Relaxed structures: amorphous Zr92La8 oxynitride with 42% N

A learned potential made each cell by melting and quenching, and DFT then relaxed it at 0 K.

A cell of the glass, with its volume free (La3N25O35Zr34), relaxed in r2SCAN+rVV10:
97
Lattice="11.003 0 0 0 11.003 0 0 0 11.003" pbc="T T T"
Zr 7.134 4.085 0.264
N 5.377 5.108 0.524
Zr 6.363 6.945 0.642
O 9.526 9.34 0.649
Zr 2.941 0.81 0.732
La 3.008 8.463 0.749
N 0.675 1.615 1.129
Zr 7.545 10.084 1.066
N 2.089 5.852 1.266
Zr 0.055 10.378 1.406
O 7.953 5.769 1.458
Zr 9.47 7.454 1.541
Zr 9.607 2.271 1.778
O 7.486 2.965 1.977
N 4.833 7.309 2.042
Zr 4.067 5.389 2.053
O 7.466 8.269 2.134
N 8.83 0.346 2.179
N 0.476 8.474 2.189
O 3.032 10.261 2.156
N 5.99 10.809 2.249
N 3.348 1.941 2.489
O 10.832 3.741 2.643
Zr 0.84 5.533 2.85
Zr 1.398 2.265 3.101
Zr 6.902 1.311 3.183
O 9.891 6.339 3.208
O 5.39 4.384 3.428
N 0.456 0.263 3.586
N 2.398 4.375 3.69
Zr 5.804 8.14 3.748
Zr 3.838 0.002 3.792
La 8.222 4.775 3.77
O 8.873 2.324 3.943
Zr 0.831 8.794 4.159
Zr 4.078 3.191 4.295
Zr 9.577 10.953 4.331
O 1.185 6.815 4.491
O 5.289 1.518 4.58
N 7.132 6.891 4.842
N 4.331 7.007 4.884
N 2.473 9.802 4.93
N 5.237 9.781 4.94
O 7.615 0.472 4.956
O 2.522 1.663 4.985
N 10.01 9.089 5.278
Zr 2.554 5.799 5.554
O 9.93 3.936 5.694
O 4.078 4.389 5.932
O 7.094 3.938 6.044
Zr 5.651 5.905 6.022
Zr 1.383 0.393 6.088
Zr 8.737 2.342 6.07
Zr 8.629 7.613 6.064
N 10.254 0.788 6.185
Zr 3.879 8.802 6.33
Zr 5.919 0.374 6.402
O 1.448 4.528 6.695
N 2.782 7.083 7.196
O 4.441 1.5 7.351
N 8.85 6.031 7.39
O 5.478 7.494 7.43
N 7.704 0.721 7.502
Zr 10.596 4.569 7.54
N 2.207 9.893 7.522
N 8.003 8.741 7.643
Zr 9.44 10.425 7.613
N 5.001 10.045 7.746
O 1.591 1.392 7.892
O 8.985 3.142 8.031
La 3.109 3.367 8.012
O 5.335 5.074 8.012
Zr 7.272 4.415 8.182
Zr 1.303 8.166 8.278
O 0.152 6.348 8.519
O 10.381 8.849 8.649
Zr 3.425 0.155 8.656
Zr 4.059 6.599 8.866
Zr 6.39 9.079 8.895
O 9.985 0.639 9.182
Zr 9.163 7.174 9.171
Zr 8.003 1.522 9.41
N 0.528 3.786 9.359
N 6.659 3.017 9.581
O 3.069 4.992 9.585
Zr 0.54 1.87 9.848
O 7.772 5.542 9.839
N 2.279 7.472 9.83
O 2.748 1.854 10.007
O 5.122 7.843 10.136
O 7.142 10.753 10.151
Zr 1.247 5.617 10.298
O 7.695 8.113 10.447
O 4.037 10.555 10.502
O 9.151 2.605 10.898
O 1.435 10.42 10.945
O 10.296 6.558 10.961

A cell of the glass, with its volume free (La3N27O36Zr36), relaxed in r2SCAN+rVV10:
102
Lattice="11.0832 0 0 0 11.0832 0 0 0 11.0832" pbc="T T T"
Zr 10.269 6.193 0.121
N 5.112 6.49 0.088
Zr 10.279 0.698 0.213
N 1.797 0.051 0.394
N 5.532 0.826 0.519
O 8.218 6.664 0.499
Zr 1.094 9.209 0.701
N 8.47 1.61 0.828
Zr 1.167 3.221 1.035
N 6.774 3.968 1.246
O 3.959 9.056 1.191
Zr 3.739 11.071 1.24
O 3.275 2.181 1.343
N 10.57 7.852 1.315
N 10.879 4.651 1.352
Zr 9.05 3.537 1.695
N 2.735 6.42 1.747
O 6.443 8.46 1.725
Zr 8.441 8.883 1.665
O 10.376 10.46 1.845
O 10.82 2.007 1.887
Zr 4.728 7.347 2.238
Zr 7.098 1.021 2.306
O 1.597 9.066 2.707
O 1.831 3.517 3.142
Zr 6.299 4.161 3.246
N 8.059 10.531 3.167
N 3.89 0.175 3.311
N 8.426 2.268 3.394
Zr 3.571 2.428 3.351
O 8.461 4.742 3.401
O 6.17 6.262 3.393
Zr 10.961 8.073 3.39
Zr 10.052 0.701 3.47
O 5.694 2.129 3.533
O 4.256 4.378 3.475
Zr 2.352 5.508 3.521
N 8.891 7.886 3.61
Zr 2.111 10.452 4.048
O 3.681 7.021 4.12
O 0.602 6.409 4.243
N 0.92 0.964 4.364
Zr 7.857 6.425 4.54
N 10.6 9.801 4.629
Zr 8.588 9.481 4.964
O 10.749 3.637 5.129
Zr 5.269 0.654 5.234
Zr 8.783 3.353 5.203
O 3.44 1.985 5.335
O 6.739 4.343 5.45
O 9.365 1.159 5.578
Zr 1.413 2.542 5.61
O 2.002 9.657 5.816
O 6.995 10.619 5.765
N 2.089 4.668 5.926
O 9.046 5.451 5.97
Zr 0.157 5.471 6.094
N 7.505 7.808 6.073
La 4.086 6.113 6.272
Zr 0.216 10.754 6.529
N 6.041 1.826 6.729
N 4.482 10.549 6.653
O 10.585 7.193 7.051
Zr 8.066 0.884 7.218
Zr 6.33 9.133 7.211
O 9.27 10.104 7.155
O 8.461 2.969 7.316
N 1.053 1.486 7.359
O 2.263 7.184 7.526
Zr 3.082 9.245 7.53
Zr 6.346 3.75 7.605
O 4.745 7.976 7.659
O 4.497 4.489 7.845
Zr 8.544 6.826 7.751
O 10.945 4.35 7.892
N 1.099 9.79 8.191
Zr 4.892 0.831 8.276
La 2.129 3.88 8.546
O 7.365 5.349 8.601
N 6.672 10.841 8.637
Zr 0.701 7.72 8.693
N 7.42 8.253 8.759
Zr 9.868 3.079 9.061
N 9.126 1.022 9.165
O 3.645 10.366 9.191
Zr 8.953 9.635 9.298
Zr 1.741 0.495 9.393
N 3.374 1.899 9.38
N 6.157 2.663 9.449
O 9.816 7.555 9.419
O 0.929 5.945 9.941
N 0.399 2.319 10.241
Zr 7.256 1.065 10.312
O 10.786 10.002 10.325
O 2.076 8.143 10.353
O 9.029 4.273 10.503
La 5.788 8.921 10.537
Zr 4.525 2.762 10.805
O 2.912 4.22 10.815
Zr 6.943 5.378 10.809
Zr 2.993 6.304 10.923
N 8.01 10.046 11.058

A cell of the glass, with its volume free (La3N25O35Zr34), relaxed in r2SCAN+rVV10:
97
Lattice="10.9531 0 0 0 10.9531 0 0 0 10.9531" pbc="T T T"
Zr 8.117 9.769 0.203
Zr 6.746 6.107 0.349
Zr 2.919 10.09 0.288
N 3.734 8.193 0.389
Zr 7.12 2.466 0.605
Zr 9.579 4.152 0.713
La 2.748 6.066 0.696
N 0.918 10.04 0.826
Zr 10.53 0.842 1.023
O 2.57 1.207 1.171
O 2.852 3.754 1.229
O 5.321 2.394 1.501
N 7.449 4.455 1.466
Zr 10.782 8.439 1.495
O 5.045 5.967 1.564
N 8.836 2.033 1.794
O 6.634 9.569 1.764
Zr 5.062 8.141 1.925
N 9.316 9.922 1.913
O 7.131 7.213 2.081
O 1.293 7.084 2.372
O 3.894 9.879 2.401
O 10.292 4.45 2.566
Zr 2.244 2.442 2.69
La 5.509 0.492 2.763
O 0.369 1.663 3.03
O 9.765 7.357 3.039
Zr 6.79 5.497 3.344
Zr 8.149 8.738 3.295
Zr 9.519 2.629 3.708
O 3.626 1.59 3.83
Zr 0.128 5.927 3.793
N 4.384 7.32 3.85
O 2.115 4.214 3.897
La 2.435 8.779 3.961
O 6.581 9.839 4.334
O 7.954 4.003 4.357
O 5.387 4.522 4.506
Zr 3.502 5.417 4.732
N 7.371 7.086 4.692
O 10.733 3.897 5.046
O 1.828 6.691 4.977
N 9.196 9.517 5.163
N 9.163 1.277 5.26
O 6.003 1.389 5.313
Zr 5.607 8.154 5.354
N 10.233 6.392 5.62
Zr 10.78 10.84 5.717
Zr 3.927 0.72 5.755
Zr 6.655 3.284 5.798
O 1.061 9.18 5.819
N 3.992 9.653 5.752
Zr 7.635 10.862 5.87
N 1.82 1.17 5.967
Zr 1.456 3.225 5.998
Zr 8.763 7.716 6.253
N 2.991 4.507 6.508
Zr 9.775 4.661 6.778
Zr 0.868 7.243 6.864
O 7.107 8.904 6.865
N 4.909 7.223 7.064
N 8.196 3.376 7.239
O 5.626 4.181 7.295
O 10.739 0.175 7.722
N 0.227 2.907 7.72
N 3.991 0.698 7.775
N 8.156 6.233 7.813
Zr 3.63 9.134 7.799
N 7.515 0.614 7.858
N 10.289 8.249 7.914
Zr 4.044 5.556 8.046
O 2.554 7.332 8.02
N 0.156 5.561 8.122
Zr 1.916 0.984 8.159
Zr 9.195 1.607 8.445
Zr 6.475 7.615 8.467
Zr 7.138 4.345 8.743
O 5.33 9.434 8.842
Zr 5.745 0.559 9.03
N 2.068 10.061 9.112
Zr 9.776 6.67 9.304
Zr 0.968 4.006 9.422
Zr 10.934 9.663 9.399
O 2.355 2.387 9.493
N 5.705 5.852 9.46
O 2.808 4.944 9.583
O 5.693 2.701 9.777
O 8.386 2.951 9.928
N 9.637 0.2 10.164
O 8.448 5.41 10.295
O 7.24 8.023 10.35
O 4.352 0.482 10.607
N 9.935 8.267 10.661
O 6.954 0.474 10.819
O 0.087 5.406 10.786
Zr 3.853 2.468 10.926
O 10.949 2.729 10.942

A cell of the glass, with its volume free (La3N25O35Zr34), relaxed in r2SCAN+rVV10:
97
Lattice="10.957 0 0 0 10.957 0 0 0 10.957" pbc="T T T"
Zr 3.202 1.94 0.311
Zr 6.491 7.191 0.271
O 1.491 3.181 0.497
O 4.784 8.413 0.515
Zr 8.507 4.635 0.577
O 2.203 6.139 0.644
Zr 10.798 1.899 0.735
O 4.804 5.805 0.731
Zr 0.325 7.942 0.688
O 3.891 0.006 0.765
Zr 8.669 9.854 0.818
O 7.014 3.334 1.292
N 2.194 8.781 1.261
N 10.161 6.042 1.352
O 6.575 10.57 1.695
N 9.436 0.602 1.813
N 1.462 0.863 1.828
O 3.987 3.19 1.791
O 7.283 5.799 1.843
N 7.587 8.312 1.769
O 9.679 3.275 1.864
Zr 3.528 7.237 1.972
Zr 5.557 4.426 2.201
N 10.191 8.882 2.155
Zr 2.914 10.454 2.491
La 7.368 1.512 2.681
Zr 9.069 7.197 2.755
Zr 10.826 10.852 3.167
N 4.358 8.853 3.286
Zr 6.418 9.098 3.342
O 4.707 5.928 3.374
O 0.821 4.558 3.693
O 2.361 7.079 3.725
O 3.935 0.885 3.762
Zr 10.069 3.505 3.775
La 2.51 2.769 3.968
O 5.819 3.604 4.206
O 1.658 9.777 4.195
N 0.293 1.907 4.312
O 6.549 10.768 4.42
O 7.537 7.628 4.457
O 8.573 2.187 4.579
O 8.781 4.869 4.657
N 10.315 7.33 4.694
Zr 1.123 6.079 4.934
Zr 3.305 8.532 5.042
N 9.888 10.508 4.968
Zr 4.821 5.375 5.311
Zr 5.004 0.772 5.525
N 2.896 4.764 5.684
Zr 8.718 6.555 5.744
Zr 0.15 9.165 5.761
Zr 7.446 3.193 5.909
O 4.7 7.321 5.946
Zr 10.352 1.262 6.124
O 1.76 7.712 6.251
O 4.064 10.067 6.309
O 6.675 5.111 6.392
N 3.598 1.893 6.562
O 10.739 5.727 6.797
N 6.371 1.767 6.884
N 0.894 10.843 6.99
O 0.797 2.796 7.163
N 9.076 3.067 7.213
Zr 2.719 3.62 7.521
O 7.852 7.132 7.568
O 10.41 8.489 7.694
O 9.216 0.384 7.797
La 5.71 8.617 7.788
Zr 2.821 0.347 7.863
Zr 10.588 4.122 8.069
Zr 1.133 6.929 8.2
N 4.6 4.371 8.388
Zr 6.65 5.322 8.502
Zr 5.203 2.374 8.6
Zr 10.774 10.397 8.798
N 1.724 4.974 8.91
Zr 8.574 1.914 9.046
N 2.787 7.638 9.14
N 4.571 10.322 9.054
N 3.064 2.044 9.151
O 7.037 3.363 9.215
N 5.463 6.799 9.215
Zr 9.038 7.658 9.244
O 1.742 10.486 9.562
Zr 3.705 5.86 9.788
N 10.777 6.664 9.759
O 10.359 1.088 9.942
N 9.931 3.668 10.104
N 7.915 6.032 10.092
O 7.268 8.865 10.054
O 7.664 0.58 10.307
Zr 3.162 9.253 10.346
N 10.048 9.152 10.375
O 5.252 1.781 10.6
Zr 5.812 10.777 10.716
Zr 0.644 4.986 10.926

A cell of the glass, with its volume free (La3N25O35Zr34), relaxed in r2SCAN+rVV10:
97
Lattice="11.0087 0 0 0 11.0087 0 0 0 11.0087" pbc="T T T"
Zr 3.177 7.051 0.018
O 8.952 4.567 0.051
Zr 9.694 0.257 0.201
O 4.516 5.443 0.217
N 0.435 3.705 0.369
N 1.145 6.449 0.352
Zr 3.612 10.232 0.402
Zr 1.611 1.852 0.511
Zr 7.736 6.255 0.603
O 6.908 8.076 0.737
O 7.757 10.555 0.732
Zr 6.672 1.489 0.863
Zr 9.641 3.017 1.428
O 2.795 3.327 1.413
O 10.631 9.564 1.352
O 2.284 0.205 1.644
O 3.468 8.454 1.586
N 10.871 1.302 1.672
O 6.786 4.805 1.731
Zr 4.548 4.284 1.913
Zr 1.348 4.892 1.973
N 5.501 2.394 2.419
O 3.166 5.85 2.364
O 8.779 6.936 2.389
O 5.025 10.548 2.363
N 8.16 1.983 2.702
La 7.909 9.091 2.672
Zr 0.633 10.713 2.897
N 10.35 4.218 3.001
Zr 4.172 8.954 3.395
Zr 7.068 3.65 3.489
O 0.709 6.54 3.484
O 6.012 7.908 3.604
Zr 9.797 5.94 3.83
O 9.787 10.389 3.777
O 1.93 4.145 3.912
O 5.178 4.602 3.907
Zr 5.408 0.966 3.958
O 2.23 9.801 4.012
O 6.982 10.603 4.364
Zr 8.694 0.926 4.483
O 1.018 1.109 4.464
Zr 2.441 6.027 4.601
Zr 0.404 3.07 4.75
N 7.693 5.317 4.783
O 3.797 7.503 4.787
Zr 5.765 6.409 4.953
O 3.922 1.748 5.168
N 6.709 2.286 5.196
O 4.589 10.201 5.152
Zr 2.679 0.133 5.536
N 9.555 2.479 5.598
O 10.337 5.118 5.683
N 3.965 5.22 6.083
Zr 4.915 3.427 6.241
Zr 8.514 4.222 6.396
N 1.649 6.535 6.439
O 1.386 3.186 6.489
Zr 6.415 9.809 6.468
O 9.258 7.848 6.602
N 8.269 10.846 6.553
N 5.986 7.627 6.668
Zr 7.361 1.579 7.139
Zr 10.778 6.572 7.232
La 3.496 7.945 7.36
N 2.726 10.296 7.355
N 6.492 4.043 7.536
O 11.004 10.923 7.504
Zr 2.456 4.798 7.555
N 5.765 0.393 7.727
Zr 9.504 9.558 7.742
La 10.916 2.203 7.984
O 9.002 5.523 7.976
Zr 7.448 6.974 8.021
N 3.852 3.239 8.115
N 8.728 2.691 8.174
O 0.508 4.905 8.458
O 0.151 8.081 8.529
N 7.544 8.974 8.552
N 3.366 6.124 8.97
Zr 1.513 10.489 8.965
Zr 4.591 1.495 9.107
Zr 4.995 4.804 9.31
Zr 7.716 3.653 9.615
N 6.818 5.867 9.687
O 9.981 9.857 9.789
O 0.3 1.059 10.027
N 2.885 0.774 10.061
O 4.673 8.655 10.191
N 5.83 2.851 10.267
Zr 10.782 5.288 10.287
N 2.042 9.021 10.336
Zr 6.529 9.398 10.306
O 9.516 6.978 10.593
O 5.432 0.153 10.714
Zr 0.087 8.314 10.8
N 8.485 1.977 10.914

A cell of the glass, with its volume free (La3N27O36Zr36), relaxed in r2SCAN+rVV10:
102
Lattice="11.1644 0 0 0 11.1644 0 0 0 11.1644" pbc="T T T"
La 2.73 9.784 0.137
N 4.116 4.989 0.174
Zr 6.187 5.622 0.334
O 0.806 8.144 0.292
Zr 10.158 9.544 0.284
Zr 6.42 8.905 0.388
Zr 10.966 1.738 0.54
N 0.141 3.877 0.451
Zr 4.792 1.349 0.742
O 9.562 0.241 1.117
O 5.073 7.509 1.221
O 8.293 5.521 1.262
N 3.021 0.763 1.445
Zr 7.891 1.509 1.428
O 1.855 5.938 1.594
O 6.134 2.659 1.908
O 10.24 8.629 2.118
Zr 3.66 5.129 2.207
N 7.409 8.426 2.183
O 2.653 8.721 2.182
O 6.775 11.127 2.171
Zr 0.889 7.663 2.318
O 5.721 5.197 2.376
N 0.419 2.031 2.503
Zr 0.657 4.171 2.592
Zr 8.959 6.962 2.811
N 8.709 2.685 2.932
Zr 5.93 7.261 3.076
Zr 2.277 1.369 3.238
N 2.642 3.636 3.172
N 10.85 6.105 3.166
Zr 7.122 3.921 3.297
O 3.988 6.613 3.749
Zr 7.358 10.019 3.738
O 3.156 10.615 4.022
N 7.456 6.093 4.082
Zr 3.4 8.654 4.143
Zr 10.274 1.85 4.282
O 1.269 8.045 4.342
O 8.818 8.461 4.339
N 5.645 8.908 4.366
O 9.009 0.093 4.526
O 5.941 3.434 4.837
N 0.248 3.921 4.77
N 0.744 0.449 4.853
N 3.237 1.777 5.322
Zr 0.462 6.177 5.308
La 10.658 9.602 5.277
O 6.406 0.276 5.382
Zr 2.055 3.58 5.697
La 4.96 5.356 5.888
Zr 7.912 7.324 5.861
Zr 2.497 11.069 5.923
Zr 5.225 1.886 6.029
N 9.262 2.426 6.042
N 2.49 5.627 6.058
N 9.733 6.447 6.092
N 3.469 8.96 6.272
O 7.771 9.496 6.429
Zr 8.216 0.772 6.52
Zr 5.521 9.594 6.526
O 5.971 7.457 6.736
Zr 9.264 4.354 6.754
O 7.404 5.268 6.879
N 0.776 7.782 7.028
O 9.921 10.733 7.249
O 4.171 3.274 7.331
O 0.052 5.022 7.338
N 4.56 0.312 7.43
O 6.78 2.27 7.429
Zr 2.692 7.369 7.436
O 1.48 2.759 7.484
N 1.862 11.014 8.03
O 8.408 7.511 8.108
O 4.575 5.895 8.206
Zr 10.473 7.007 8.151
Zr 3.061 1.594 8.28
Zr 6.589 6.388 8.545
O 6.214 9.518 8.55
Zr 8.38 9.62 8.557
N 7.982 0.489 8.705
Zr 0.097 11.132 8.785
Zr 0.461 3.838 8.94
N 9.339 3.959 8.858
Zr 5.81 0.245 9.242
Zr 7.714 2.671 9.269
O 10.361 9.157 9.291
O 2.241 4.695 9.371
Zr 4.334 4.182 9.457
O 2.654 7.612 9.506
O 0.281 1.861 9.606
N 6.47 4.466 9.738
N 4.166 1.992 9.924
N 10.976 5.974 9.915
N 6.688 7.207 10.365
Zr 1.742 6.265 10.651
O 8.249 9.491 10.705
O 6.702 1.552 10.752
O 0.492 10.874 10.917
Zr 9.594 4.709 10.972
N 5.069 10.533 10.997
O 9.014 2.62 11.122
